Relaxed structures: Fm-3m GeTe(100) on C2/m BiS2(10-1)

3 cells of GeTe(100) on 1 of BiS2(10-1), with [011] along [010]; the film is strained by +0.9% and −4.3% in the plane and +0.1% along its normal. The learned potential PET-MAD placed the film on the substrate, for up to three pairs of terminations. DFT then relaxed up to 6 Å on each side of the interface, with the rest of the substrate held and the rest of the film rigid, and the same atoms of each slab alone.

The interface (16 Bi, 24 Ge, 32 S and 24 Te atoms), relaxed in r2SCAN+rVV10:
96
Lattice="4.0233 0 0 0 12.7182 0 0 0 60.48" pbc="T T F"
S 4.004 5.043 7.743
Bi 0.012 1.277 7.922
S 4.008 11.675 8.494
Bi 1.976 6.071 9.124
S 4.017 8.27 9.107
S 2.025 1.565 9.725
S 2.011 3.389 10.635
S 0.005 9.079 11.013
Bi 2.012 11.151 11.082
S 0.001 5.838 11.676
S 0 0.152 12.15
Bi 4.022 3.402 12.676
Bi 2.012 7.021 13.245
S 2.012 10.306 13.637
S 2.012 4.579 14.185
Bi 0 11.963 14.606
S 2.012 1.344 14.737
S 0 7.094 15.263
S 0 8.923 16.192
S 2.012 1.956 16.718
Bi 0 4.054 16.85
S 2.012 11.439 17.27
S 2.012 5.711 17.818
Bi 2.012 8.997 18.209
Bi 0 12.555 18.91
S 0 3.122 19.301
S 0 10.113 19.849
Bi 2.012 4.78 20.27
S 0 6.878 20.401
S 2.012 12.629 20.927
S 2.012 1.739 21.856
S 0 7.49 22.382
Bi 2.012 9.588 22.514
S 0 4.255 22.934
S 0 11.246 23.482
Bi 0 1.813 23.874
Bi 2.013 5.357 24.537
S 2.011 8.633 24.963
S 2.01 2.917 25.508
Bi 0.002 10.276 25.967
S 2.009 12.378 26.058
S 4.021 5.381 26.536
S 4.013 7.194 27.495
S 1.995 0.319 28.029
Bi 4.003 2.47 28.319
S 2.008 9.694 28.495
S 1.994 4.128 29.112
Bi 2.002 7.074 29.489
Ge 1.998 11.389 29.971
Te 4.008 1.562 31.141
Ge 1.995 3.59 31.503
Te 4.008 5.872 31.732
Te 4.006 10.342 31.942
Ge 1.994 8.425 32.067
Ge 4.004 5.994 34.638
Te 1.993 3.754 34.792
Te 1.992 8.01 34.766
Ge 4.004 10.398 34.834
Te 1.992 12.3 34.807
Ge 4.004 1.813 34.899
Te 4.005 1.646 37.707
Ge 1.993 3.766 37.707
Te 4.005 5.886 37.707
Ge 1.993 8.005 37.707
Te 4.005 10.125 37.707
Ge 1.993 12.245 37.707
Ge 4.005 1.646 40.684
Te 1.993 3.766 40.684
Ge 4.005 5.886 40.684
Te 1.993 8.005 40.684
Ge 4.005 10.125 40.684
Te 1.993 12.245 40.684
Te 4.005 1.646 43.661
Ge 1.993 3.766 43.661
Te 4.005 5.886 43.661
Ge 1.993 8.005 43.661
Te 4.005 10.125 43.661
Ge 1.993 12.245 43.661
Ge 4.005 1.646 46.637
Te 1.993 3.766 46.637
Ge 4.005 5.886 46.637
Te 1.993 8.005 46.637
Ge 4.005 10.125 46.637
Te 1.993 12.245 46.637
Te 4.007 1.564 49.64
Te 4.007 5.803 49.64
Te 4.007 10.042 49.64
Ge 1.991 3.848 49.75
Ge 1.991 8.087 49.75
Ge 1.991 12.326 49.75
Ge 4.003 1.798 52.419
Ge 4.003 6.038 52.419
Ge 4.003 10.277 52.419
Te 1.991 3.651 52.614
Te 1.991 7.891 52.614
Te 1.991 12.13 52.614

The strained slab of Fm-3m GeTe(100) alone (24 Ge and 24 Te atoms), relaxed in r2SCAN+rVV10:
48
Lattice="4.0233 0 0 0 12.7182 0 0 0 34.56" pbc="T T F"
Te 3.999 1.644 6.842
Te 3.999 5.884 6.842
Te 3.999 10.123 6.842
Ge 1.988 3.961 7.084
Ge 1.988 8.201 7.084
Ge 1.988 12.44 7.084
Ge 3.998 1.76 9.674
Ge 3.998 6 9.674
Ge 3.998 10.239 9.674
Te 1.987 3.76 9.823
Te 1.987 8 9.823
Te 1.987 12.239 9.823
Te 4.001 1.671 12.819
Ge 1.99 3.791 12.819
Te 4.001 5.91 12.819
Ge 1.99 8.03 12.819
Te 4.001 10.15 12.819
Ge 1.99 12.269 12.819
Ge 4.001 1.671 15.795
Te 1.99 3.791 15.795
Ge 4.001 5.91 15.795
Te 1.99 8.03 15.795
Ge 4.001 10.15 15.795
Te 1.99 12.269 15.795
Te 4.001 1.671 18.772
Ge 1.99 3.791 18.772
Te 4.001 5.91 18.772
Ge 1.99 8.03 18.772
Te 4.001 10.15 18.772
Ge 1.99 12.269 18.772
Ge 4.001 1.671 21.749
Te 1.99 3.791 21.749
Ge 4.001 5.91 21.749
Te 1.99 8.03 21.749
Ge 4.001 10.15 21.749
Te 1.99 12.269 21.749
Te 4.003 1.588 24.752
Te 4.003 5.828 24.752
Te 4.003 10.067 24.752
Ge 1.987 3.872 24.861
Ge 1.987 8.112 24.861
Ge 1.987 12.351 24.861
Ge 4 1.823 27.531
Ge 4 6.063 27.531
Ge 4 10.302 27.531
Te 1.987 3.676 27.725
Te 1.987 7.915 27.725
Te 1.987 12.155 27.725
